Relaxed surfaces of La3PdCu5 (P-62m)

Miller indices refer to the conventional cell with roughly a = 7.2 Å, c = 4.0 Å. A slab's termination, or an adsorbate's site, needn't be the most stable one. Unless it was free, the lattice is the bulk crystal's, which may come from another functional.

A (11-21) slab (20 Cu, 12 La and 4 Pd atoms), relaxed in RPBE with the first 18 atoms held:
36
Lattice="8.4874 0 0 -1.4471 8.3631 0 0 0 25.1887" pbc="T T F"
Pd 5.176 6.148 10.548
Cu 3.379 4.014 10.609
La 1.3 1.545 11.134
Cu 6.69 0.498 11.2
Cu -0.65 6.677 11.2
La 6.476 3.734 11.619
La 2.576 7.018 11.619
Cu 4.244 1.68 11.912
Cu 0.932 4.468 11.912
Pd 0 0 13.276
Cu 5.243 6.229 13.337
Cu 2.662 0.529 13.928
Cu 0.068 2.713 13.928
La 3.165 3.759 13.862
La 5.887 0.87 14.348
La -0.147 5.949 14.348
Cu 6.108 3.895 14.64
Cu 2.797 6.683 14.64
Pd 3.2 3.801 7.978
Cu 1.456 1.73 8.215
La 6.466 7.681 8.515
Cu 5.767 4.322 8.734
Cu 3.276 6.419 8.734
La 4.579 1.425 8.886
La 0.624 4.755 8.886
Cu 7.471 2.23 9.097
Cu 0.924 7.742 9.097
Pd 1.886 2.24 15.969
Cu 0.005 0.006 16.09
Cu 4.612 2.639 16.49
Cu 1.814 4.995 16.49
La 4.987 5.924 16.522
La 7.827 2.994 17.011
La 1.616 8.223 17.011
Cu 6.094 0.529 17.231
Cu -0.518 6.095 17.231

A (11-21) slab (20 Cu, 12 La and 4 Pd atoms), relaxed in RPBE with the first 18 atoms held:
36
Lattice="8.4874 0 0 -1.4471 8.3631 0 0 0 25.1887" pbc="T T F"
Pd 3.2 3.801 6.728
Cu 1.456 1.73 6.965
La 6.466 7.681 7.265
Cu 5.767 4.322 7.484
Cu 3.276 6.419 7.484
La 4.579 1.425 7.636
La 0.624 4.755 7.636
Cu 7.471 2.23 7.847
Cu 0.924 7.742 7.847
Pd 5.176 6.148 9.298
Cu 3.379 4.014 9.359
Cu 6.69 0.498 9.95
La 1.3 1.545 9.884
Cu -0.65 6.677 9.95
La 6.476 3.734 10.369
La 2.576 7.018 10.369
Cu 4.244 1.68 10.662
Cu 0.932 4.468 10.662
Pd 0.008 0.01 12.009
Cu 5.221 6.202 12.189
La 3.196 3.797 12.568
Cu 2.7 0.488 12.717
Cu 0.021 2.744 12.717
La 5.89 0.83 13.081
La -0.186 5.945 13.081
Cu 6.166 3.872 13.475
Cu 2.764 6.735 13.475
Pd 1.901 2.258 14.673
Cu 7.011 8.328 14.85
Cu 4.613 2.615 15.226
Cu 1.79 4.991 15.226
La 4.959 5.89 15.323
La 7.855 2.947 15.793
La 1.564 8.243 15.793
Cu 6.064 0.511 15.976
Cu -0.53 6.063 15.976

A (11-21) slab (20 Cu, 12 La and 4 Pd atoms), relaxed in RPBE with the first 18 atoms held:
36
Lattice="8.4874 0 0 -1.4471 8.3631 0 0 0 25.1887" pbc="T T F"
Cu 6.094 0.529 6.708
Cu -0.518 6.095 6.708
La 7.827 2.994 6.928
La 1.616 8.223 6.928
Cu 4.612 2.639 7.449
Cu 1.814 4.995 7.449
La 4.987 5.924 7.416
Cu 0.005 0.006 7.849
Pd 1.886 2.24 7.97
Cu 6.108 3.895 9.298
Cu 2.797 6.683 9.298
La 5.887 0.87 9.591
La -0.147 5.949 9.591
Cu 2.662 0.529 10.011
Cu 0.068 2.713 10.011
La 3.165 3.759 10.076
Cu 5.243 6.229 10.602
Pd 0 0 10.662
Cu 4.265 1.728 12.115
Cu 0.976 4.497 12.115
La 6.532 3.718 12.296
La 2.55 7.07 12.296
Cu 6.687 0.578 12.798
La 1.315 1.562 12.837
Cu -0.57 6.687 12.798
Pd 5.273 6.264 13.27
Cu 3.407 4.047 13.364
Cu 7.472 2.261 14.856
Cu 0.954 7.748 14.856
La 4.597 1.436 15.109
Cu 5.675 4.403 15.125
La 0.631 4.775 15.109
Cu 3.371 6.343 15.125
La 6.473 7.689 15.423
Cu 1.453 1.726 15.755
Pd 3.189 3.789 16.004
